Relaxed structures from a DFT study of the reaction SiMe3* → SiMe2* + Me* (further dissociation; following SiMe3(NMe2) → SiMe3* + NMe2*; the grafted Si is bonded to three Co of the surface) on bare Co(0001)

They can include metastable forms and reference structures, such as a clean host or a free molecule. Learned potentials proposed many of the starting structures, and made any amorphous part.

A slab (C5Co64H15NSi, net moment 114.7 μB), relaxed in r2SCAN+rVV10 with the first 32 atoms held:
86
Lattice="9.8533 0 0 -4.9267 8.5332 0 0 0 22.5" pbc="T T F"
Co 0 1.422 6
Co 2.463 1.422 6
Co 4.927 1.422 6
Co 7.39 1.422 6
Co -1.232 3.555 6
Co 1.232 3.555 6
Co 3.695 3.555 6
Co 6.158 3.555 6
Co -2.463 5.689 6
Co 0 5.689 6
Co 2.463 5.689 6
Co 4.927 5.689 6
Co -3.695 7.822 6
Co -1.232 7.822 6
Co 1.232 7.822 6
Co 3.695 7.822 6
Co 1.232 0.711 8.001
Co 3.695 0.711 8.001
Co 6.158 0.711 8.001
Co 8.622 0.711 8.001
Co 0 2.844 8.001
Co 2.463 2.844 8.001
Co 4.927 2.844 8.001
Co 7.39 2.844 8.001
Co -1.232 4.978 8.001
Co 1.232 4.978 8.001
Co 3.695 4.978 8.001
Co 6.158 4.978 8.001
Co -2.463 7.111 8.001
Co 0 7.111 8.001
Co 2.463 7.111 8.001
Co 4.927 7.111 8.001
Co -0.001 1.423 10.046
Co 1.226 3.552 10.04
Co -0.008 5.691 10.044
Co 1.226 7.829 10.043
Co 3.696 7.828 10.039
Co 2.478 1.415 10.07
Co 4.907 1.425 10.083
Co 7.382 1.432 10.051
Co -1.244 3.559 10.051
Co 3.696 3.563 10.068
Co 6.15 3.561 10.07
Co -2.476 5.706 10.084
Co 2.468 5.686 10.065
Co 4.92 5.685 10.067
Co -3.681 7.812 10.073
Co -1.245 7.828 10.121
Co 1.189 0.737 11.949
Co 6.156 0.722 11.958
Co 8.606 0.709 11.967
Co 4.923 2.837 12.038
Co 7.387 2.847 11.984
Co -0.008 2.86 11.967
Co 2.457 2.85 11.955
Co -1.245 4.978 11.959
Co 1.242 4.967 11.957
Co 3.713 4.968 12.039
Co 6.162 4.985 12.037
Co 0.057 7.078 11.975
Co 2.478 7.107 11.956
Co 4.918 7.113 11.958
Co 3.671 0.709 12.13
Co -2.477 7.137 12.143
N -1.825 8.178 13.739
H 0.013 7.097 14.023
H 1.266 0.702 14.074
Si 4.972 4.254 14.171
C 2.105 0.256 14.629
H 4.332 1.825 14.578
C -0.8 7.575 14.599
H -3.286 6.143 14.701
H -2.459 4.586 14.803
H 2.525 4.57 14.785
H 3.359 6.129 14.759
H 6.052 2.09 14.858
C 5.06 2.532 14.969
C 3.469 5.072 15.008
C 6.453 5.103 14.999
H 2.55 1.054 15.237
H -1.231 6.795 15.238
H -0.325 8.329 15.239
H -3.251 8.046 15.312
H 4.861 2.68 16.039
H 3.653 4.993 16.088
H 6.257 5.068 16.079

A slab (C5Co64H15NSi, net moment 114.9 μB), relaxed in r2SCAN+rVV10 with the first 32 atoms held:
86
Lattice="9.8533 0 0 -4.9267 8.5332 0 0 0 22.5" pbc="T T F"
Co 0 1.422 6
Co 2.463 1.422 6
Co 4.927 1.422 6
Co 7.39 1.422 6
Co -1.232 3.555 6
Co 1.232 3.555 6
Co 3.695 3.555 6
Co 6.158 3.555 6
Co -2.463 5.689 6
Co 0 5.689 6
Co 2.463 5.689 6
Co 4.927 5.689 6
Co -3.695 7.822 6
Co -1.232 7.822 6
Co 1.232 7.822 6
Co 3.695 7.822 6
Co 1.232 0.711 8.001
Co 3.695 0.711 8.001
Co 6.158 0.711 8.001
Co 8.622 0.711 8.001
Co 0 2.844 8.001
Co 2.463 2.844 8.001
Co 4.927 2.844 8.001
Co 7.39 2.844 8.001
Co -1.232 4.978 8.001
Co 1.232 4.978 8.001
Co 3.695 4.978 8.001
Co 6.158 4.978 8.001
Co -2.463 7.111 8.001
Co 0 7.111 8.001
Co 2.463 7.111 8.001
Co 4.927 7.111 8.001
Co 2.458 1.423 10.043
Co 4.925 1.421 10.044
Co -1.235 3.561 10.048
Co 1.223 3.561 10.04
Co 6.161 3.56 10.039
Co -0.008 1.419 10.05
Co 7.388 1.417 10.052
Co 3.693 3.569 10.065
Co -2.468 5.711 10.069
Co -0.003 5.711 10.074
Co 2.467 5.691 10.067
Co 4.916 5.696 10.07
Co -3.692 7.813 10.083
Co -1.232 7.815 10.12
Co 1.219 7.81 10.089
Co 3.691 7.82 10.071
Co 1.222 0.714 11.957
Co 6.164 0.704 11.962
Co 8.617 0.717 11.983
Co 3.693 0.782 11.975
Co 0.008 2.839 11.969
Co 7.377 2.836 11.968
Co 2.459 2.866 11.957
Co 4.931 2.863 11.958
Co -1.235 4.934 11.951
Co 1.234 4.974 11.961
Co 3.694 5.002 12.041
Co 6.154 4.974 11.956
Co 2.457 7.115 12.035
Co 4.933 7.118 12.04
Co -2.453 7.103 12.117
Co -0.018 7.086 12.149
N -1.259 7.137 13.736
H 3.729 0.735 14.027
H -1.274 5.019 14.076
Si 3.705 6.411 14.176
H -3.771 7.284 14.496
C -1.337 5.97 14.625
C -1.225 8.324 14.599
H 3.046 4.027 14.766
H 4.804 4.212 14.795
H 1.263 6.663 14.767
H 2.067 8.239 14.773
C 5.105 7.441 14.948
H 4.881 8.509 14.897
C 3.859 4.711 15.019
C 2.188 7.181 15.015
H -2.282 5.959 15.184
H -0.331 8.318 15.235
H -2.112 8.374 15.243
H -0.516 5.974 15.354
H 5.16 7.144 16.004
H 3.818 4.905 16.099
H 2.361 7.092 16.095

A slab (C5Co64H15NSi, net moment 114.8 μB), relaxed in r2SCAN+rVV10 with the first 32 atoms held:
86
Lattice="9.8533 0 0 -4.9267 8.5332 0 0 0 22.5" pbc="T T F"
Co 0 1.422 6
Co 2.463 1.422 6
Co 4.927 1.422 6
Co 7.39 1.422 6
Co -1.232 3.556 6
Co 1.232 3.556 6
Co 3.695 3.556 6
Co 6.158 3.556 6
Co -2.463 5.689 6
Co 0 5.689 6
Co 2.463 5.689 6
Co 4.927 5.689 6
Co -3.695 7.822 6
Co -1.232 7.822 6
Co 1.232 7.822 6
Co 3.695 7.822 6
Co 1.232 0.711 8.001
Co 3.695 0.711 8.001
Co 6.158 0.711 8.001
Co 8.622 0.711 8.001
Co 0 2.844 8.001
Co 2.463 2.844 8.001
Co 4.927 2.844 8.001
Co 7.39 2.844 8.001
Co -1.232 4.978 8.001
Co 1.232 4.978 8.001
Co 3.695 4.978 8.001
Co 6.158 4.978 8.001
Co -2.463 7.111 8.001
Co 0 7.111 8.001
Co 2.463 7.111 8.001
Co 4.927 7.111 8.001
Co -0.005 1.426 10.047
Co 2.462 1.421 10.043
Co -1.24 3.563 10.046
Co 3.698 3.559 10.044
Co 6.154 3.563 10.049
Co 4.926 1.42 10.051
Co 7.385 1.418 10.051
Co 1.228 3.564 10.054
Co -2.465 5.712 10.079
Co -0.001 5.695 10.065
Co 2.459 5.688 10.056
Co 4.923 5.712 10.075
Co -3.699 7.816 10.124
Co -1.243 7.813 10.091
Co 1.222 7.821 10.068
Co 3.702 7.815 10.077
Co 3.701 0.716 11.963
Co 6.159 0.711 11.978
Co 8.608 0.712 11.969
Co 1.229 0.786 11.973
Co 4.915 2.84 11.97
Co 7.395 2.841 11.965
Co -0.001 2.87 11.962
Co 2.456 2.879 11.962
Co 6.158 4.939 11.959
Co -1.223 4.975 11.974
Co 1.223 5.018 12.025
Co 3.679 4.978 11.96
Co -0.006 7.11 12.043
Co 2.478 7.117 11.987
Co -2.485 7.11 12.136
Co 4.933 7.093 12.145
N -3.699 7.169 13.735
H 1.176 0.771 14.01
H 6.214 5.058 14.105
Si 0.809 5.763 14.274
C 6.2 6.017 14.645
H -0.982 7.582 14.558
C -3.772 8.361 14.585
H -1.161 4.244 14.732
H 3.097 6.644 14.748
H 0.639 8.227 14.82
H 0.367 3.394 14.936
H 3.079 4.881 14.892
C 0.006 7.348 14.96
C -0.138 4.348 15.106
C 2.51 5.79 15.104
H -4.702 8.37 15.168
H 5.322 6.005 15.302
H -2.751 6.053 15.269
H -2.922 8.403 15.28
H -0.102 7.173 16.039
H -0.183 4.53 16.187
H 2.385 5.883 16.19

A slab (C5Co64H15NSi, net moment 114.9 μB), relaxed in r2SCAN+rVV10 with the first 32 atoms held:
86
Lattice="9.8533 0 0 -4.9267 8.5332 0 0 0 22.5" pbc="T T F"
Co 0 1.422 6
Co 2.463 1.422 6
Co 4.927 1.422 6
Co 7.39 1.422 6
Co -1.232 3.555 6
Co 1.232 3.555 6
Co 3.695 3.555 6
Co 6.158 3.555 6
Co -2.463 5.689 6
Co 0 5.689 6
Co 2.463 5.689 6
Co 4.927 5.689 6
Co -3.695 7.822 6
Co -1.232 7.822 6
Co 1.232 7.822 6
Co 3.695 7.822 6
Co 1.232 0.711 8.001
Co 3.695 0.711 8.001
Co 6.158 0.711 8.001
Co 8.622 0.711 8.001
Co 0 2.844 8.001
Co 2.463 2.844 8.001
Co 4.927 2.844 8.001
Co 7.39 2.844 8.001
Co -1.232 4.978 8.001
Co 1.232 4.978 8.001
Co 3.695 4.978 8.001
Co 6.158 4.978 8.001
Co -2.463 7.111 8.001
Co 0 7.111 8.001
Co 2.463 7.111 8.001
Co 4.927 7.111 8.001
Co -0.006 1.422 10.043
Co 2.462 1.422 10.044
Co -1.242 3.56 10.04
Co 3.697 3.56 10.04
Co 6.154 3.561 10.048
Co 4.925 1.417 10.052
Co 7.382 1.418 10.052
Co 1.228 3.57 10.066
Co -2.466 5.712 10.073
Co 0.003 5.692 10.068
Co 2.452 5.694 10.07
Co 4.921 5.712 10.07
Co -3.698 7.815 10.121
Co -1.245 7.811 10.085
Co 1.227 7.821 10.069
Co 3.698 7.812 10.084
Co 3.699 0.706 11.961
Co 6.155 0.714 11.984
Co 8.612 0.711 11.959
Co 1.23 0.783 11.975
Co 4.914 2.836 11.97
Co 7.397 2.837 11.969
Co -0.006 2.865 11.958
Co 2.465 2.864 11.958
Co 6.154 4.934 11.951
Co -1.231 4.973 11.959
Co 1.229 5.004 12.045
Co 3.691 4.974 11.956
Co -0.01 7.115 12.032
Co 2.469 7.117 12.038
Co -2.481 7.09 12.141
Co 4.938 7.098 12.127
N -3.708 7.134 13.737
H 1.248 0.732 14.026
H 6.147 5.015 14.074
Si 1.229 6.434 14.174
C 6.107 5.965 14.627
H 3.644 7.137 14.567
C -3.694 8.321 14.6
H -1.212 6.854 14.693
H 0.438 4.095 14.777
H 2.204 4.168 14.785
H -0.283 8.353 14.799
H 2.531 8.474 14.856
C 1.295 4.728 15.016
C -0.257 7.279 14.996
C 2.664 7.395 14.964
H 5.187 5.951 15.226
H -2.803 8.331 15.24
H -4.584 8.359 15.239
H -2.896 5.967 15.321
H 2.647 7.148 16.034
H 1.281 4.928 16.096
H -0.134 7.128 16.077

A slab (C5Co64H15NSi, net moment 114.3 μB), relaxed in r2SCAN+rVV10 with the first 32 atoms held:
86
Lattice="9.8533 0 0 -4.9267 8.5332 0 0 0 22.5" pbc="T T F"
Co 0 1.422 6
Co 2.463 1.422 6
Co 4.927 1.422 6
Co 7.39 1.422 6
Co -1.232 3.555 6
Co 1.232 3.555 6
Co 3.695 3.555 6
Co 6.158 3.555 6
Co -2.463 5.689 6
Co 0 5.689 6
Co 2.463 5.689 6
Co 4.927 5.689 6
Co -3.695 7.822 6
Co -1.232 7.822 6
Co 1.232 7.822 6
Co 3.695 7.822 6
Co 1.232 0.711 8.001
Co 3.695 0.711 8.001
Co 6.158 0.711 8.001
Co 8.622 0.711 8.001
Co 0 2.844 8.001
Co 2.463 2.844 8.001
Co 4.927 2.844 8.001
Co 7.39 2.844 8.001
Co -1.232 4.978 8.001
Co 1.232 4.978 8.001
Co 3.695 4.978 8.001
Co 6.158 4.978 8.001
Co -2.463 7.111 8.001
Co 0 7.111 8.001
Co 2.463 7.111 8.001
Co 4.927 7.111 8.001
Co 4.919 1.422 10.044
Co 7.385 1.415 10.045
Co -1.229 3.554 10.049
Co 6.153 3.562 10.041
Co -0.013 1.427 10.065
Co 2.46 1.431 10.052
Co 1.228 3.555 10.082
Co 3.685 3.557 10.055
Co -2.462 5.705 10.059
Co 0.013 5.691 10.064
Co 2.449 5.686 10.058
Co 4.919 5.717 10.078
Co -3.697 7.811 10.11
Co -1.247 7.816 10.068
Co 1.238 7.83 10.054
Co 3.709 7.82 10.072
Co 1.222 0.741 11.944
Co 6.154 4.93 11.944
Co -1.241 4.992 11.936
Co 3.698 0.719 11.959
Co 6.132 0.729 12.006
Co 8.594 0.704 11.98
Co 4.913 2.831 11.964
Co 7.391 2.835 11.955
Co -0.019 2.856 12.037
Co 2.473 2.855 12.035
Co 1.236 4.995 12.04
Co 3.7 5 11.951
Co -0.011 7.122 11.987
Co 2.49 7.105 12.017
Co -2.472 7.089 12.115
Co 4.934 7.1 12.204
C 1.227 3.564 13.67
N -3.611 7.107 13.744
Si 1.78 8.147 13.916
H 1.339 0.688 14.058
H 0.341 3.054 14.098
H 2.116 3.052 14.089
H 1.234 4.582 14.103
H 6.183 4.988 14.061
H -0.265 6.76 14.534
C 6.239 5.933 14.622
C -3.504 8.277 14.618
H 8.618 1.064 14.705
C 0.517 7.313 15.063
H -2.534 8.294 15.134
C 7.776 0.545 15.167
H -2.698 5.894 15.228
H 5.373 5.954 15.298
H -4.3 8.279 15.372
H 7.15 1.294 15.663
H 1.031 6.62 15.738
H 0.037 8.083 15.677
H 3.228 8.396 15.936

A slab (C5Co64H15NSi, net moment 114.2 μB), relaxed in r2SCAN+rVV10 with the first 32 atoms held:
86
Lattice="9.8533 0 0 -4.9267 8.5332 0 0 0 22.5" pbc="T T F"
Co 0 1.422 6
Co 2.463 1.422 6
Co 4.927 1.422 6
Co 7.39 1.422 6
Co -1.232 3.555 6
Co 1.232 3.555 6
Co 3.695 3.555 6
Co 6.158 3.555 6
Co -2.463 5.689 6
Co 0 5.689 6
Co 2.463 5.689 6
Co 4.927 5.689 6
Co -3.695 7.822 6
Co -1.232 7.822 6
Co 1.232 7.822 6
Co 3.695 7.822 6
Co 1.232 0.711 8.001
Co 3.695 0.711 8.001
Co 6.158 0.711 8.001
Co 8.622 0.711 8.001
Co 0 2.844 8.001
Co 2.463 2.844 8.001
Co 4.927 2.844 8.001
Co 7.39 2.844 8.001
Co -1.232 4.978 8.001
Co 1.232 4.978 8.001
Co 3.695 4.978 8.001
Co 6.158 4.978 8.001
Co -2.463 7.111 8.001
Co 0 7.111 8.001
Co 2.463 7.111 8.001
Co 4.927 7.111 8.001
Co -0.005 1.421 10.04
Co -1.236 3.557 10.045
Co 3.692 3.555 10.036
Co 6.161 3.56 10.037
Co 2.453 5.679 10.049
Co 2.475 1.425 10.068
Co 4.936 1.414 10.072
Co 7.38 1.41 10.065
Co 1.228 3.558 10.055
Co -2.46 5.716 10.066
Co 0 5.707 10.057
Co 4.926 5.71 10.066
Co -3.696 7.818 10.116
Co -1.248 7.824 10.094
Co 1.23 7.824 10.081
Co 3.71 7.812 10.074
Co 4.92 2.883 11.947
Co 6.161 4.939 11.942
Co 3.712 0.725 12.018
Co 8.608 0.711 11.963
Co 1.228 0.779 11.961
Co 7.396 2.833 11.965
Co -0.016 2.867 11.974
Co 2.463 2.877 11.983
Co -1.209 4.989 11.954
Co 1.209 4.987 12.024
Co 3.701 4.976 11.991
Co -0.018 7.129 12.04
Co 2.506 7.094 11.978
Co 6.151 0.693 12.059
Co -2.502 7.085 12.127
Co 4.941 7.079 12.151
C 4.9 0.02 13.672
N -3.683 7.128 13.745
Si 2.489 4.942 13.917
H 1.094 0.714 14.034
H 5.78 0.53 14.112
H 4.015 0.553 14.074
H 6.275 5.015 14.086
H -0.049 7.538 14.112
H 2.559 2.505 14.597
C 6.27 5.967 14.635
C -3.747 8.308 14.606
H 2.543 7.372 14.652
C 2.595 3.471 15.105
C 2.436 6.397 15.133
H -2.655 6.006 15.222
H -2.853 8.391 15.241
H 5.421 5.934 15.332
H -4.629 8.265 15.259
H 3.538 3.527 15.661
H 1.488 6.384 15.68
H 1.773 3.515 15.826
H 3.238 6.289 15.871

A slab (C5Co64H15NSi, net moment 114.6 μB), relaxed in r2SCAN+rVV10 with the first 32 atoms held:
86
Lattice="9.8533 0 0 -4.9267 8.5332 0 0 0 22.5" pbc="T T F"
Co 0 1.422 6
Co 2.463 1.422 6
Co 4.927 1.422 6
Co 7.39 1.422 6
Co -1.232 3.555 6
Co 1.232 3.555 6
Co 3.695 3.555 6
Co 6.158 3.555 6
Co -2.463 5.689 6
Co 0 5.689 6
Co 2.463 5.689 6
Co 4.927 5.689 6
Co -3.695 7.822 6
Co -1.232 7.822 6
Co 1.232 7.822 6
Co 3.695 7.822 6
Co 1.232 0.711 8.001
Co 3.695 0.711 8.001
Co 6.158 0.711 8.001
Co 8.622 0.711 8.001
Co 0 2.844 8.001
Co 2.463 2.844 8.001
Co 4.927 2.844 8.001
Co 7.39 2.844 8.001
Co -1.232 4.978 8.001
Co 1.232 4.978 8.001
Co 3.695 4.978 8.001
Co 6.158 4.978 8.001
Co -2.463 7.111 8.001
Co 0 7.111 8.001
Co 2.463 7.111 8.001
Co 4.927 7.111 8.001
Co -0.01 1.438 10.046
Co 2.464 1.44 10.043
Co 4.929 1.422 10.049
Co -1.234 3.555 10.047
Co 6.152 3.564 10.038
Co 1.222 7.833 10.045
Co 7.382 1.418 10.057
Co 1.227 3.57 10.112
Co 3.687 3.557 10.053
Co -2.465 5.705 10.059
Co 0.019 5.685 10.082
Co 2.438 5.682 10.072
Co 4.916 5.714 10.073
Co -3.699 7.813 10.104
Co -1.25 7.813 10.064
Co 3.715 7.819 10.052
Co 1.225 0.741 11.925
Co 3.693 0.718 11.94
Co 6.15 4.927 11.942
Co -1.245 4.983 11.945
Co 6.167 0.709 12.005
Co 8.616 0.697 11.962
Co 4.908 2.834 11.963
Co 7.4 2.837 11.958
Co -0.013 2.854 12.037
Co 2.458 2.862 12.045
Co 3.685 4.989 11.955
Co -0.029 7.122 11.99
Co 2.486 7.154 11.97
Co -2.483 7.101 12.108
Co 1.214 5.038 12.211
Co 4.93 7.08 12.186
C 1.198 3.346 13.71
N -3.636 7.101 13.74
Si 1.584 6.774 13.942
H 1.195 0.679 14.027
H 0.314 2.785 14.077
H 2.095 2.832 14.109
H 6.254 4.986 14.083
H 1.153 4.317 14.227
H -0.617 7.973 14.423
C 6.353 5.939 14.625
C -3.666 8.281 14.605
H 3.417 5.346 14.908
C 0.239 7.607 14.993
H -2.517 5.934 15.115
H -2.76 8.346 15.224
C 2.694 6.062 15.302
H -4.539 8.259 15.271
H 5.579 5.948 15.403
H 0.689 8.464 15.507
H -0.113 6.901 15.753
H 3.249 6.891 15.757
H 2.108 5.587 16.094

A slab (C5Co64H15NSi, net moment 114.3 μB), relaxed in r2SCAN+rVV10 with the first 32 atoms held:
86
Lattice="9.8533 0 0 -4.9267 8.5332 0 0 0 22.5" pbc="T T F"
Co 0 1.422 6
Co 2.463 1.422 6
Co 4.927 1.422 6
Co 7.39 1.422 6
Co -1.232 3.556 6
Co 1.232 3.556 6
Co 3.695 3.556 6
Co 6.158 3.556 6
Co -2.463 5.689 6
Co 0 5.689 6
Co 2.463 5.689 6
Co 4.927 5.689 6
Co -3.695 7.822 6
Co -1.232 7.822 6
Co 1.232 7.822 6
Co 3.695 7.822 6
Co 1.232 0.711 8.001
Co 3.695 0.711 8.001
Co 6.158 0.711 8.001
Co 8.622 0.711 8.001
Co 0 2.844 8.001
Co 2.463 2.844 8.001
Co 4.927 2.844 8.001
Co 7.39 2.844 8.001
Co -1.232 4.978 8.001
Co 1.232 4.978 8.001
Co 3.695 4.978 8.001
Co 6.158 4.978 8.001
Co -2.463 7.111 8.001
Co 0 7.111 8.001
Co 2.463 7.111 8.001
Co 4.927 7.111 8.001
Co 0.002 1.418 10.037
Co 4.922 1.413 10.039
Co 7.394 1.424 10.042
Co -1.235 3.565 10.037
Co 6.16 3.565 10.039
Co 2.471 1.428 10.067
Co 1.235 3.559 10.079
Co 3.694 3.561 10.062
Co -2.464 5.719 10.083
Co 0.012 5.687 10.061
Co 2.454 5.69 10.082
Co 4.908 5.7 10.08
Co -3.696 7.81 10.115
Co -1.249 7.818 10.076
Co 1.219 7.824 10.051
Co 3.705 7.814 10.067
Co -0.039 2.844 11.949
Co 4.958 2.816 11.945
Co 6.152 4.938 11.945
Co 3.715 0.7 11.981
Co 6.179 0.732 11.996
Co 8.616 0.72 11.96
Co 1.237 0.771 11.961
Co 7.399 2.839 11.969
Co 2.477 2.86 12.03
Co -1.209 4.992 11.961
Co 3.666 4.964 12.022
Co -0.023 7.101 12.031
Co 2.471 7.159 11.981
Co 1.234 4.974 12.052
Co 4.935 7.083 12.107
Co -2.477 7.098 12.198
C 2.472 4.239 13.669
N -3.78 7.107 13.743
Si 0.665 8.199 13.916
H 1.092 0.692 14.061
H 2.473 3.211 14.084
H 1.589 4.742 14.107
H 3.36 4.743 14.095
H 6.165 4.988 14.066
C 6.109 5.936 14.624
H 2.807 6.987 14.556
C -3.909 8.276 14.616
H 3.622 1.053 14.683
C 1.968 7.455 15.079
H 4.971 8.281 15.124
C 4.483 0.573 15.152
H 5.208 5.891 15.253
H -2.865 5.969 15.282
H -3.119 8.286 15.377
H 5.08 1.35 15.641
H 1.512 6.71 15.739
H 2.367 8.26 15.704
H -0.799 8.418 15.927
